Relaxed structures: V3Mo3Ge2

In V3Mo3Ge2, every Ge atom was replaced by Si or Sn. Each began in the structure of V3Mo3Ge2, and the atoms and the lattice relaxed within its symmetry.

V3Mo3Ge2 (R32), relaxed in PBEsol (our DFT code):
{"group": "R32", "cell": {"a": 6.795, "c": 8.303}, "sites": [["Ge", "6c", 0, 0, 0.2417], ["Mo", "9e", 0, 0.7518, 0.5], ["V", "9d", 0, 0.2531, 0]]}

V3Mo3Ge2 (R32), relaxed in LDA (VASP):
{"group": "R32", "cell": {"a": 6.753, "c": 8.251}, "sites": [["Ge", "6c", 0, 0, 0.2412], ["Mo", "9e", 0, 0.7519, 0.5], ["V", "9d", 0, 0.2531, 0]]}

V3Mo3Ge2 (R32), relaxed in LAK (VASP):
{"group": "R32", "cell": {"a": 6.923, "c": 8.455}, "sites": [["Ge", "6c", 0, 0, 0.2411], ["Mo", "9e", 0, 0.752, 0.5], ["V", "9d", 0, 0.2541, 0]]}

V3Mo3Ge2 (R32), relaxed in TM (VASP):
{"group": "R32", "cell": {"a": 6.826, "c": 8.359}, "sites": [["Ge", "6c", 0, 0, 0.2464], ["Mo", "9e", 0, 0.7503, 0.5], ["V", "9d", 0, 0.2515, 0]]}

V3Mo3Ge2 (R32), relaxed in HSE06 (our DFT code):
{"group": "R32", "cell": {"a": 6.799, "c": 8.315}, "sites": [["Ge", "6c", 0, 0, 0.2419], ["Mo", "9e", 0, 0.7515, 0.5], ["V", "9d", 0, 0.252, 0]]}

V3Mo3Ge2 (R32), relaxed in HSEsol (our DFT code):
{"group": "R32", "cell": {"a": 6.753, "c": 8.255}, "sites": [["Ge", "6c", 0, 0, 0.2417], ["Mo", "9e", 0, 0.7516, 0.5], ["V", "9d", 0, 0.2521, 0]]}

V3Mo3Ge2 (R32), relaxed in AM05 (SIESTA):
{"group": "R32", "cell": {"a": 6.805, "c": 8.318}, "sites": [["Ge", "6c", 0, 0, 0.2418], ["Mo", "9e", 0, 0.7517, 0.5], ["V", "9d", 0, 0.2532, 0]]}

V3Mo3Si2 (R32), relaxed in LDA (VASP):
{"group": "R32", "cell": {"a": 6.684, "c": 8.18}, "sites": [["Mo", "9e", 0, 0.7507, 0.5], ["Si", "6c", 0, 0, 0.2427], ["V", "9d", 0, 0.2516, 0]]}

V3Mo3Si2 (R32), relaxed in LAK (VASP):
{"group": "R32", "cell": {"a": 6.826, "c": 8.36}, "sites": [["Mo", "9e", 0, 0.7504, 0.5], ["Si", "6c", 0, 0, 0.2431], ["V", "9d", 0, 0.2506, 0]]}

V3Mo3Si2 (R32), relaxed in HSEsol (our DFT code):
{"group": "R32", "cell": {"a": 6.68, "c": 8.179}, "sites": [["Mo", "9e", 0, 0.7506, 0.5], ["Si", "6c", 0, 0, 0.2424], ["V", "9d", 0, 0.2509, 0]]}

V3Mo3Sn2 (R32), relaxed in LDA (VASP):
{"group": "R32", "cell": {"a": 7.007, "c": 8.52}, "sites": [["Mo", "9e", 0, 0.7554, 0.5], ["Sn", "6c", 0, 0, 0.2383], ["V", "9d", 0, 0.2587, 0]]}

V3Mo3Sn2 (R32), relaxed in LAK (VASP):
{"group": "R32", "cell": {"a": 7.186, "c": 8.778}, "sites": [["Mo", "9e", 0, 0.7541, 0.5], ["Sn", "6c", 0, 0, 0.2407], ["V", "9d", 0, 0.2555, 0]]}

V3Mo3Sn2 (R32), relaxed in TM (VASP):
{"group": "R32", "cell": {"a": 7.086, "c": 8.632}, "sites": [["Mo", "9e", 0, 0.7544, 0.5], ["Sn", "6c", 0, 0, 0.2404], ["V", "9d", 0, 0.2571, 0]]}

V3Mo3Sn2 (R32), relaxed in HSE06 (our DFT code):
{"group": "R32", "cell": {"a": 7.057, "c": 8.586}, "sites": [["Mo", "9e", 0, 0.7549, 0.5], ["Sn", "6c", 0, 0, 0.2393], ["V", "9d", 0, 0.2575, 0]]}

V3Mo3Sn2 (R32), relaxed in HSEsol (our DFT code):
{"group": "R32", "cell": {"a": 7.007, "c": 8.522}, "sites": [["Mo", "9e", 0, 0.7548, 0.5], ["Sn", "6c", 0, 0, 0.2392], ["V", "9d", 0, 0.2575, 0]]}

V3Mo3Sn2 (R32), relaxed in AM05 (SIESTA):
{"group": "R32", "cell": {"a": 7.065, "c": 8.6}, "sites": [["Mo", "9e", 0, 0.7553, 0.5], ["Sn", "6c", 0, 0, 0.2388], ["V", "9d", 0, 0.2585, 0]]}

V3Mo3Sn2 (R32), held on the lattice of V3Mo3Ge2, relaxed in r2SCAN (our DFT code):
{"group": "R32", "cell": {"a": 6.833, "c": 8.354}, "sites": [["Mo", "9e", 0, 0.7542, 0.5], ["Sn", "6c", 0, 0, 0.2396], ["V", "9d", 0, 0.2562, 0]]}

V3Mo3Sn2 (R32), held on the lattice of V3Mo3Ge2, relaxed in PBEsol (our DFT code):
{"group": "R32", "cell": {"a": 6.795, "c": 8.303}, "sites": [["Mo", "9e", 0, 0.7544, 0.5], ["Sn", "6c", 0, 0, 0.2393], ["V", "9d", 0, 0.2565, 0]]}

V3Mo3Sn2 (R32), held on the lattice of V3Mo3Ge2, relaxed in LDA (VASP):
{"group": "R32", "cell": {"a": 6.753, "c": 8.251}, "sites": [["Mo", "9e", 0, 0.7546, 0.5], ["Sn", "6c", 0, 0, 0.2387], ["V", "9d", 0, 0.2568, 0]]}

V3Mo3Sn2 (R32), held on the lattice of V3Mo3Ge2, relaxed in LAK (VASP):
{"group": "R32", "cell": {"a": 6.924, "c": 8.453}, "sites": [["Mo", "9e", 0, 0.7548, 0.5], ["Sn", "6c", 0, 0, 0.2387], ["V", "9d", 0, 0.2576, 0]]}

V3Mo3Sn2 (R32), held on the lattice of V3Mo3Ge2, relaxed in HSE06 (our DFT code):
{"group": "R32", "cell": {"a": 6.799, "c": 8.316}, "sites": [["Mo", "9e", 0, 0.7541, 0.5], ["Sn", "6c", 0, 0, 0.2397], ["V", "9d", 0, 0.2557, 0]]}

V3Mo3Sn2 (R32), held on the lattice of V3Mo3Ge2, relaxed in HSEsol (our DFT code):
{"group": "R32", "cell": {"a": 6.753, "c": 8.255}, "sites": [["Mo", "9e", 0, 0.7541, 0.5], ["Sn", "6c", 0, 0, 0.2395], ["V", "9d", 0, 0.2558, 0]]}
